Relaxed point defects in CuInMgTe3 (C2221)

Each is one defect in a periodic cell, named by the atoms that it adds and removes. Nearby atoms may have rearranged, and its site needn't be the most stable one. Unless it was free, the lattice is the bulk crystal's, which may come from another functional.

Mg in place of one Te atom (Cu8In8Mg9Te23, charge -2), relaxed in r2SCAN+rVV10:
48
Lattice="3.1351 9.4498 6.2741 3.1351 -9.4498 6.2741 12.5405 0 0" pbc="T T T"
Cu 12.153 1.183 0.967
Cu 6.272 1.476 1.537
In 3.272 -1.536 1.65
In 9.217 -1.405 2.169
Mg 13.457 2.52 2.845
Te 7.779 3.054 2.993
Te 14.063 -3.074 3.227
Te 5.06 -0.083 3.195
Te 11.646 0.317 3.246
Te 7.474 -3.54 3.447
In 3.042 1.645 4.445
Mg 12.916 4.961 4.475
Mg 3.289 -4.703 4.61
Cu 6.334 -1.649 4.744
In 9.58 1.627 4.663
Mg 6.255 4.679 4.704
Cu 12.734 -1.494 4.797
Mg 9.316 -4.853 4.916
Te 11.07 -3.02 6.117
Te 7.739 -0.002 6.141
Te 7.942 6.376 6.128
Te 14.159 -6.297 6.199
Te 11.308 3.222 6.215
Te 4.784 -3.057 6.266
Te 14.149 6.563 6.325
Te 14.032 0.03 6.383
Te 4.784 3.023 6.351
Te 7.744 -6.329 6.72
Cu 6.245 1.399 7.729
Mg 9.423 4.611 7.706
Mg 15.677 4.784 7.743
Mg 12.542 -4.675 7.814
In 9.404 -1.507 7.846
Cu 12.56 1.592 7.8
In 15.627 -1.572 7.921
Mg 5.835 -4.701 8.253
Te 7.719 2.958 9.193
Te 13.97 3.189 9.3
Te 4.928 -0.035 9.415
Te 11.185 0.078 9.38
Te 7.728 -3.057 9.536
Te 13.953 -3.082 9.578
In 15.588 1.504 10.854
Cu 12.507 -1.44 10.966
In 9.516 1.705 10.976
Cu 6.276 -1.495 11.072
Te 7.837 0.004 12.504
Te 13.926 0.026 12.493

Mg in place of one Te atom (Cu8In8Mg9Te23, charge -4), relaxed in r2SCAN+rVV10:
48
Lattice="3.1351 9.4498 6.2741 3.1351 -9.4498 6.2741 12.5405 0 0" pbc="T T T"
Cu 11.709 0.627 1.177
Cu 6.256 1.584 1.531
In 9.814 -1.087 1.593
In 3.202 -1.436 1.707
Te 7.745 3.133 3.014
Te 7.833 -2.817 3.167
Te 4.81 0.246 3.216
Te 14.003 -2.995 3.316
Te 12.495 1.041 3.563
In 9.43 0.846 4.153
In 2.858 2.317 4.439
Mg 12.613 3.949 4.611
Mg 9.398 -4.509 4.676
Cu 6.247 -1.362 4.686
Mg 3.122 -4.691 4.845
Mg 6.325 4.623 4.826
Cu 12.919 -1.242 4.892
Te 14.02 6.019 6.038
Te 11.14 -2.823 6.099
Te 4.826 -2.983 6.189
Te 7.918 6.382 6.284
Te 10.654 9.391 6.266
Te 14.079 -6.445 6.361
Te 7.979 -6.244 6.363
Te 7.513 0.056 6.441
Te 10.764 2.903 6.406
Te 14.194 0.179 6.585
Te 4.931 3.083 6.588
Mg 4.229 -6.995 7.784
Mg 12.456 -4.624 7.833
In 9.278 -1.534 7.842
Mg 15.713 4.779 7.797
Cu 12.426 1.566 7.878
Mg 9.55 4.794 7.927
Mg 6.042 -4.832 7.968
In 15.699 -1.595 8.013
Cu 6.294 1.539 8.128
Te 13.943 3.197 9.306
Te 11.165 -0.097 9.425
Te 7.743 -3.226 9.541
Te 7.801 3.152 9.472
Te 14.132 -3.329 9.626
Te 4.896 -0.031 9.614
In 15.448 1.481 10.946
Cu 6.14 -1.813 11.009
Cu 12.552 -1.676 10.958
In 9.518 1.548 11.011
Te 7.65 -0.13 12.444

Mg in place of one Cu atom (Cu7In8Mg9Te24, charge +1), relaxed in r2SCAN+rVV10:
48
Lattice="3.1351 9.4498 6.2741 3.1351 -9.4498 6.2741 12.5405 0 0" pbc="T T T"
In 9.353 -1.581 1.544
In 3.19 -1.58 1.587
Cu 6.277 1.516 1.564
Mg 12.545 1.526 1.564
Te 7.729 3.063 3.03
Te 4.923 0 3.128
Te 1.58 3.152 3.13
Te 14.006 -3.054 3.226
Te 11.057 -0.084 3.243
Te 7.725 -3.081 3.251
Mg 3.164 -4.695 4.658
Mg 9.415 -4.732 4.701
Cu 6.267 -1.512 4.703
Cu 12.564 -1.545 4.744
Mg 6.266 4.717 4.705
Mg 12.517 4.754 4.744
In 3.195 1.482 4.766
In 9.34 1.577 4.766
Te 4.8 -3.066 6.162
Te 11.059 -3.071 6.181
Te 7.956 6.365 6.159
Te 14.212 6.393 6.181
Te 14.102 -6.298 6.27
Te 7.614 -0.013 6.291
Te 13.914 -0.011 6.281
Te 10.756 9.446 6.273
Te 7.954 -6.387 6.372
Te 4.819 3.071 6.396
Te 11.079 3.059 6.383
Mg 6.318 -4.687 7.799
In 15.676 -1.554 7.842
In 9.405 -1.526 7.842
Cu 6.268 1.51 7.846
Cu 12.549 1.509 7.83
Mg 9.412 4.721 7.842
Mg 15.68 4.726 7.84
Mg 12.504 -4.687 7.88
Te 7.737 3.059 9.294
Te 13.996 3.073 9.28
Te 4.895 -0.005 9.401
Te 11.196 -0.009 9.388
Te 7.753 -3.071 9.503
Te 14.012 -3.064 9.521
Cu 6.235 -1.546 10.934
In 15.615 1.485 10.915
In 9.469 1.577 10.916
Cu 12.535 -1.512 10.978
Te 7.753 -0.088 12.435

In in place of one Te atom (Cu8In9Mg8Te23, charge -3), relaxed in r2SCAN+rVV10:
48
Lattice="3.1351 9.4498 6.2741 3.1351 -9.4498 6.2741 12.5405 0 0" pbc="T T T"
In 0.76 0.032 0.021
In 2.911 -1.299 1.249
In 9.458 -1.512 1.549
Cu 6.291 1.513 1.598
Cu 12.439 1.741 1.659
Te 1.561 3.148 3.006
Te 4.925 -0.071 3.099
Te 11.177 0.078 3.125
Te 7.805 3.026 3.065
Te 14.076 -3.1 3.23
Te 7.815 -3.045 3.255
Mg 3.174 -4.768 4.633
Cu 12.541 -1.544 4.589
In 3.198 1.5 4.613
Mg 12.505 4.682 4.647
Mg 9.466 -4.749 4.708
Cu 6.28 -1.531 4.723
In 9.383 1.429 4.839
Mg 6.372 4.674 4.758
Te 13.863 0.043 6.127
Te 4.809 -3.116 6.154
Te 11.042 -2.984 6.163
Te 14.163 6.261 6.189
Te 7.997 6.384 6.152
Te 8.02 -6.414 6.312
Te 10.778 9.43 6.266
Te 14.131 -6.239 6.4
Te 7.537 -0.046 6.408
Te 4.802 3.034 6.378
Te 11.092 3.091 6.391
Mg 6.391 -4.743 7.732
In 15.712 -1.394 7.747
Cu 12.58 1.506 7.805
Mg 9.434 4.787 7.837
Mg 12.465 -4.624 7.885
In 9.422 -1.485 7.934
Mg 15.741 4.722 7.892
Cu 6.257 1.571 7.956
Te 14.07 3.02 9.306
Te 7.846 3.107 9.284
Te 14.084 -3.033 9.448
Te 11.204 0.054 9.414
Te 7.803 -3.172 9.516
Te 4.971 -0.065 9.509
Cu 6.241 -1.737 10.94
Cu 12.56 -1.528 10.914
In 15.729 1.515 11.033
In 9.181 1.269 11.241

In in place of one Cu atom (Cu7In9Mg8Te24, charge +2), loosely relaxed in r2SCAN+rVV10:
48
Lattice="3.1351 9.4498 6.2741 3.1351 -9.4498 6.2741 12.5405 0 0" pbc="T T T"
Te 7.61 -0.003 0.006
In 9.335 -1.614 1.504
In 3.207 -1.612 1.631
Cu 6.275 1.519 1.565
In 12.544 1.518 1.565
Te 7.727 3.068 3.016
Te 4.931 0.001 3.126
Te 1.599 3.161 3.149
Te 13.998 -3.075 3.234
Te 7.73 -3.077 3.254
Te 11.047 -0.111 3.259
Mg 3.199 -4.686 4.649
Mg 9.414 -4.732 4.706
Cu 6.271 -1.511 4.696
Cu 12.6 -1.543 4.746
Mg 6.266 4.718 4.7
In 3.219 1.44 4.799
In 9.321 1.618 4.784
Mg 12.482 4.763 4.756
Te 4.805 -3.056 6.158
Te 11.064 -3.053 6.163
Te 7.95 6.372 6.154
Te 14.223 6.377 6.171
Te 14.082 -6.289 6.254
Te 7.617 -0.016 6.279
Te 13.91 -0.008 6.298
Te 7.954 -6.385 6.385
Te 4.823 3.071 6.392
Te 11.083 3.057 6.394
Mg 6.333 -4.657 7.782
In 15.676 -1.562 7.841
In 9.406 -1.52 7.841
Cu 6.275 1.508 7.832
Cu 12.542 1.507 7.843
Mg 9.411 4.731 7.841
Mg 15.677 4.706 7.841
Mg 12.487 -4.654 7.897
Te 7.732 3.059 9.283
Te 13.988 3.072 9.286
Te 4.9 -0.002 9.385
Te 11.193 -0.013 9.399
Te 7.75 -3.057 9.516
Te 14.009 -3.053 9.525
Cu 6.208 -1.543 10.926
In 15.588 1.443 10.884
In 9.487 1.617 10.897
Cu 12.535 -1.509 10.983
Te 7.763 -0.112 12.421

In in place of one Mg atom (Cu8In9Mg7Te24, charge -1), relaxed in r2SCAN+rVV10:
48
Lattice="3.1351 9.4498 6.2741 3.1351 -9.4498 6.2741 12.5405 0 0" pbc="T T T"
Te 1.405 -0.008 0.006
Te 7.588 -0.001 0.046
In 3.247 -1.497 1.555
In 9.341 -1.541 1.595
Cu 12.545 1.496 1.56
Cu 6.29 1.597 1.567
Te 7.829 3.108 2.966
Te 4.984 0.043 3.129
Te 11.163 -0.018 3.127
Te 13.974 3.034 3.082
Te 7.74 -3.124 3.282
Te 14.2 -2.871 3.349
Mg 6.304 4.685 4.65
Mg 3.176 -4.708 4.687
Cu 6.273 -1.521 4.702
Cu 12.565 -1.448 4.733
In 3.18 1.514 4.7
In 9.409 1.531 4.687
Mg 12.501 4.747 4.695
Mg 9.386 -4.788 4.768
Te 14.023 6.627 5.958
Te 11.109 -3.088 6.099
Te 7.953 6.341 6.141
Te 4.823 -3.065 6.203
Te 14.25 -6.413 6.321
Te 7.674 -0.036 6.262
Te 13.924 0.044 6.299
Te 4.942 2.967 6.27
Te 11.065 3.067 6.373
Te 7.861 -6.359 6.451
Mg 12.606 -4.717 7.742
In 9.403 -1.626 7.829
In 15.685 -1.516 7.842
Cu 6.355 1.508 7.814
Cu 12.438 1.451 7.826
Mg 9.416 4.726 7.841
Mg 6.202 -4.729 7.916
In 15.558 4.757 7.889
Te 7.768 3.065 9.3
Te 11.131 -0.065 9.413
Te 4.917 0.057 9.354
Te 7.714 -3.105 9.546
Te 13.984 -3.059 9.459
Te 13.789 2.807 9.51
Cu 6.314 -1.424 10.911
Cu 12.544 -1.521 10.987
In 9.423 1.531 10.985
In 15.66 1.455 11.013

In in place of one Mg atom (Cu20In21Mg19Te60, charge +1), relaxed in r2SCAN+rVV10:
120
Lattice="-3.1351 -9.4498 -12.5481 -3.1351 9.4498 -12.5481 12.5405 0 -12.5481" pbc="T T T"
Te 4.904 0.013 -34.51
Cu 6.235 -1.501 -32.928
Te 1.361 0.003 -31.373
Te 7.646 -0.007 -31.38
Mg 6.269 -4.723 -29.786
In 3.12 -1.523 -29.794
Cu 6.26 1.502 -29.818
Te 7.735 3.061 -28.36
Te -1.36 -0.001 -28.229
Te 4.903 -0.002 -28.228
Te 7.741 -3.07 -28.127
Cu 0.002 -1.517 -26.665
Cu 6.263 -1.522 -26.666
In 3.123 1.531 -26.671
Mg 6.245 4.679 -26.688
Te 4.797 -3.07 -25.198
Te 7.911 6.411 -25.225
Te -4.903 0.012 -25.094
Te 1.362 -0.002 -25.096
Te 7.633 -0.015 -25.095
Te 7.936 -6.376 -24.991
Te 4.794 3.067 -24.985
In -3.099 -1.492 -23.565
Cu 9.407 -7.921 -23.53
Mg 0.018 -4.719 -23.524
Mg 6.269 -4.716 -23.526
In 9.404 -1.556 -23.528
In 3.138 -1.53 -23.535
Cu 0.003 1.514 -23.523
Cu 6.263 1.501 -23.542
Mg 3.121 4.736 -23.53
In 9.406 4.731 -23.528
In 6.233 7.958 -23.489
Te 4.596 -6.38 -22.069
Te 1.468 3.069 -22.061
Te 7.716 3.035 -22.038
Te 1.481 -3.06 -21.86
Te 7.741 -3.068 -21.855
Te -1.361 -0.002 -21.946
Te 4.908 0.003 -21.944
Te 4.597 6.384 -21.855
In 6.252 -7.897 -20.384
Mg 3.137 -4.726 -20.39
Mg 9.404 -4.73 -20.393
Cu 0.008 -1.516 -20.39
Cu 6.272 -1.518 -20.389
In -3.139 1.547 -20.398
In 3.127 1.536 -20.388
Mg -0.003 4.715 -20.39
Mg 6.245 4.749 -20.364
Cu 3.126 7.94 -20.389
In 9.445 1.493 -20.35
Te -1.478 -3.059 -18.934
Te 4.801 -3.062 -18.922
Te 1.665 6.377 -18.927
Te 7.935 6.377 -18.915
Te 1.369 -0.003 -18.821
Te 7.631 -0.003 -18.821
Te 1.666 -6.377 -18.717
Te 7.932 -6.378 -18.719
Te -1.47 3.057 -18.72
Te 4.806 3.054 -18.72
Cu 3.135 -7.929 -17.253
Mg 0.001 -4.709 -17.254
Mg 6.271 -4.709 -17.25
In 3.134 -1.535 -17.254
In 9.41 -1.541 -17.26
Cu 0.002 1.509 -17.257
Mg -3.13 4.729 -17.27
Mg 3.134 4.725 -17.253
In 0.013 7.925 -17.259
In -3.141 -1.542 -17.25
Cu 6.272 1.51 -17.25
Te -1.664 -6.377 -15.79
Te 4.604 -6.376 -15.791
Te 1.46 3.059 -15.784
Te 7.738 3.061 -15.787
Te -1.361 -0.004 -15.685
Te 4.9 -0.004 -15.687
Te 11.16 -0.01 -15.67
Te 1.471 -3.06 -15.582
Te 7.751 -3.056 -15.573
Te -1.665 6.379 -15.589
Te 4.604 6.377 -15.582
In -3.176 1.493 -14.154
In 0.015 -7.898 -14.124
Mg -3.133 -4.729 -14.115
Mg 3.133 -4.726 -14.116
Cu -0.003 -1.517 -14.117
Cu 6.263 -1.512 -14.119
In 3.141 1.536 -14.119
In 9.405 1.549 -14.108
Mg 0.018 4.746 -14.138
Mg 6.27 4.715 -14.116
Cu -3.112 7.943 -14.12
Te 4.792 -3.056 -12.65
Te -1.469 -3.068 -12.65
Te 1.365 0.003 -12.561
Te 7.634 0 -12.558
Te 1.671 6.375 -12.647
Te -1.446 3.028 -12.463
Te 1.67 -6.382 -12.438
Te 4.802 3.061 -12.446
Mg 0.004 -4.715 -10.979
In 3.129 -1.533 -10.972
Cu 0.012 1.497 -10.96
Cu 6.269 1.511 -10.982
Te -1.667 -6.375 -9.519
Te 1.474 3.07 -9.52
Te -1.365 -0.018 -9.411
Te 4.898 -0.001 -9.41
Te 1.472 -3.068 -9.305
Te -1.649 6.416 -9.282
Cu 0.006 -1.519 -7.838
In 3.142 1.532 -7.831
Mg 0.02 4.683 -7.821
Te -1.47 -3.068 -6.381
Te 1.367 -0.001 -6.273
Te -1.463 3.057 -6.148
Cu 0.009 1.499 -4.686

One Cu vacancy (Cu19In20Mg20Te60, charge -1), relaxed in r2SCAN+rVV10:
119
Lattice="-3.1351 -9.4498 -12.5481 -3.1351 9.4498 -12.5481 12.5405 0 -12.5481" pbc="T T T"
Te 4.943 0.073 -34.563
Cu 6.214 -1.476 -32.972
Te 1.367 0.009 -31.372
Te 7.634 0.007 -31.392
Mg 6.264 -4.718 -29.802
In 3.136 -1.53 -29.813
Cu 6.269 1.521 -29.816
Te 7.737 3.075 -28.341
Te -1.365 0.007 -28.234
Te 4.904 0.002 -28.236
Te 7.746 -3.066 -28.14
Cu -0.001 -1.516 -26.668
Cu 6.268 -1.518 -26.671
In 3.134 1.536 -26.67
Mg 6.281 4.731 -26.652
Te 4.805 -3.074 -25.195
Te 7.934 6.401 -25.197
Te 1.365 0.002 -25.1
Te 7.64 -0.006 -25.097
Te -4.938 0.074 -25.037
Te 4.801 3.064 -24.992
Te 7.995 -6.448 -24.945
Mg 6.316 -4.761 -23.571
In -3.16 -1.497 -23.575
Mg 0.004 -4.721 -23.529
In 9.406 -1.554 -23.53
In 3.135 -1.538 -23.536
Cu -0.02 1.512 -23.532
Cu 6.274 1.511 -23.524
Mg 3.135 4.733 -23.53
Mg 9.409 4.755 -23.528
In 6.302 7.954 -23.481
Te 4.62 -6.38 -22.058
Te 1.465 3.063 -22.072
Te 7.744 3.073 -22.065
Te -1.382 -0.006 -21.953
Te 4.901 -0.007 -21.955
Te 1.475 -3.071 -21.857
Te 7.747 -3.085 -21.854
Te 4.604 6.379 -21.864
In 6.302 -7.955 -20.415
Mg 9.458 -4.764 -20.421
Mg 3.148 -4.737 -20.4
Cu -0.007 -1.518 -20.397
Cu 6.28 -1.522 -20.396
In 3.13 1.534 -20.394
In 9.409 1.537 -20.392
In -3.162 1.585 -20.43
Mg -0.006 4.71 -20.388
Mg 6.263 4.722 -20.39
Cu 3.14 7.937 -20.393
Te -1.473 -3.072 -18.925
Te 4.801 -3.068 -18.924
Te 1.661 6.381 -18.93
Te 7.937 6.381 -18.931
Te 1.366 -0.009 -18.828
Te 7.648 -0.008 -18.826
Te 1.665 -6.373 -18.72
Te 7.932 -6.377 -18.731
Te -1.467 3.054 -18.713
Te 4.801 3.056 -18.716
Cu 3.137 -7.924 -17.254
Mg 6.285 -4.72 -17.261
In -3.148 -1.521 -17.273
In 3.136 -1.535 -17.256
Cu -0.002 1.497 -17.25
Cu 6.278 1.501 -17.253
Mg -3.122 4.736 -17.255
Mg 3.136 4.732 -17.257
Mg -0.009 -4.72 -17.248
In 9.424 -1.522 -17.238
In 0.004 7.917 -17.245
Te -1.66 -6.376 -15.78
Te 4.608 -6.371 -15.792
Te 1.471 3.06 -15.793
Te 7.74 3.059 -15.792
Te -1.374 -0.013 -15.679
Te 4.906 -0.01 -15.683
Te 11.174 0.007 -15.659
Te 1.471 -3.065 -15.585
Te 7.747 -3.069 -15.584
Te -1.665 6.388 -15.573
Te 4.613 6.382 -15.586
In -0.03 -7.954 -14.095
Mg -3.186 -4.764 -14.088
Mg 3.126 -4.735 -14.112
Cu -0.009 -1.526 -14.108
Cu 6.283 -1.514 -14.114
In -3.14 1.537 -14.121
In 3.141 1.533 -14.118
In 9.431 1.587 -14.076
Mg 0.005 4.721 -14.117
Mg 6.277 4.713 -14.119
Cu -3.084 7.976 -14.075
Te -1.472 -3.09 -12.651
Te 4.8 -3.067 -12.658
Te 1.372 -0.006 -12.553
Te 1.671 6.376 -12.647
Te 1.653 -6.38 -12.454
Te 7.656 -0.005 -12.55
Te -1.472 3.066 -12.444
Te 4.808 3.057 -12.439
In 3.137 -1.539 -10.977
Cu 0.003 1.51 -10.983
Cu 6.294 1.51 -10.974
Mg -0.04 -4.763 -10.934
Te -1.723 -6.447 -9.562
Te 1.469 3.067 -9.514
Te -1.368 -0.007 -9.413
Te 4.902 0.001 -9.41
Te 1.471 -3.073 -9.313
Te -1.664 6.406 -9.311
Mg -0.014 4.733 -7.855
Cu 0.007 -1.515 -7.841
In 3.136 1.536 -7.839
Te -1.468 -3.065 -6.373
Te 1.37 0.003 -6.269
Te -1.465 3.066 -6.169
Cu 0.003 1.518 -4.689

Mg in place of one In atom (Cu20In19Mg21Te60, charge -1), relaxed in r2SCAN+rVV10:
120
Lattice="-3.1351 -9.4498 -12.5481 -3.1351 9.4498 -12.5481 12.5405 0 -12.5481" pbc="T T T"
Te 4.904 0.002 -34.505
Cu 6.269 -1.517 -32.939
Te 1.365 -0.007 -31.378
Te 7.635 -0.003 -31.367
Mg 6.283 -4.718 -29.796
In 3.137 -1.529 -29.8
Cu 6.268 1.512 -29.796
Te 7.742 3.069 -28.337
Te -1.362 -0.009 -28.228
Te 4.901 -0.015 -28.233
Te 7.738 -3.071 -28.125
Cu 0.003 -1.523 -26.662
Cu 6.27 -1.507 -26.655
In 3.144 1.534 -26.665
Mg 6.264 4.711 -26.668
Te 4.801 -3.076 -25.198
Te 7.933 6.378 -25.2
Te -4.9 0.002 -25.101
Te 1.375 -0.008 -25.097
Te 7.653 -0.041 -25.065
Te 7.935 -6.374 -24.998
Te 4.795 3.069 -24.982
Cu 9.407 -7.926 -23.531
Mg 0.002 -4.722 -23.523
Mg 6.293 -4.695 -23.491
Mg 9.401 -1.566 -23.531
In -3.134 -1.533 -23.528
In 3.155 -1.533 -23.525
Cu 0.008 1.507 -23.526
Cu 6.282 1.506 -23.539
Mg 3.132 4.734 -23.53
Mg 9.406 4.713 -23.529
In 6.27 7.918 -23.529
Te 4.597 -6.387 -22.07
Te 1.467 3.071 -22.06
Te 7.744 3.057 -22.057
Te -1.368 -0.002 -21.951
Te 4.911 0.003 -21.951
Te 1.474 -3.066 -21.858
Te 7.755 -3.049 -21.878
Te 4.612 6.378 -21.853
In 6.267 -7.903 -20.388
Mg 3.143 -4.727 -20.388
Mg 9.364 -4.703 -20.419
Cu 0.001 -1.516 -20.386
Cu 6.284 -1.521 -20.395
In -3.148 1.545 -20.392
In 3.139 1.524 -20.396
In 9.456 1.494 -20.428
Mg -0.012 4.716 -20.391
Mg 6.281 4.704 -20.393
Cu 3.128 7.93 -20.395
Te -1.476 -3.065 -18.918
Te 4.798 -3.055 -18.923
Te 1.661 6.374 -18.925
Te 7.934 6.378 -18.921
Te 1.369 0 -18.818
Te 7.645 0.007 -18.832
Te 1.666 -6.384 -18.72
Te 7.941 -6.386 -18.717
Te -1.473 3.062 -18.712
Te 4.801 3.061 -18.716
Cu 3.137 -7.941 -17.255
Mg 6.272 -4.713 -17.262
In 3.134 -1.545 -17.253
In 9.402 -1.533 -17.277
Cu 6.282 1.512 -17.255
Mg -3.148 4.732 -17.258
Mg 3.134 4.723 -17.253
In -0.004 7.921 -17.256
Mg 0.005 -4.713 -17.247
In -3.137 -1.53 -17.23
Cu -0.007 1.507 -17.245
Te -1.67 -6.387 -15.798
Te 4.606 -6.382 -15.793
Te 1.467 3.066 -15.786
Te 7.742 3.07 -15.786
Te -1.377 0.004 -15.67
Te 4.899 0.002 -15.689
Te 11.167 -0.006 -15.688
Te 1.472 -3.054 -15.579
Te 7.743 -3.062 -15.585
Te -1.664 6.379 -15.586
Te 4.609 6.375 -15.585
In 0.004 -7.903 -14.122
Mg -3.094 -4.704 -14.099
Mg 3.132 -4.727 -14.121
Cu -0.017 -1.525 -14.106
Cu 6.268 -1.509 -14.121
In -3.189 1.494 -14.077
In 3.126 1.521 -14.108
In 9.415 1.545 -14.111
Mg -0.016 4.703 -14.11
Mg 6.276 4.719 -14.11
Cu -3.137 7.935 -14.119
Te 4.797 -3.06 -12.651
Te 1.66 6.372 -12.653
Te -1.488 -3.054 -12.63
Te 1.357 0.002 -12.552
Te 7.637 0.002 -12.55
Te 1.677 -6.389 -12.44
Te -1.474 3.05 -12.447
Te 4.799 3.063 -12.446
Mg -0.016 -4.694 -11.018
In 3.111 -1.535 -10.981
Cu -0.017 1.497 -10.961
Cu 6.264 1.508 -10.977
Te -1.663 -6.373 -9.515
Te 1.469 3.068 -9.525
Te -1.392 -0.049 -9.442
Te 4.888 -0.009 -9.41
Te 1.469 -3.076 -9.305
Te -1.663 6.378 -9.311
Cu -0.009 -1.51 -7.851
In 3.12 1.534 -7.841
Mg 0.002 4.71 -7.838
Te -1.472 -3.074 -6.384
Te 1.367 -0.016 -6.273
Te -1.473 3.065 -6.167
Cu 0.001 1.507 -4.711
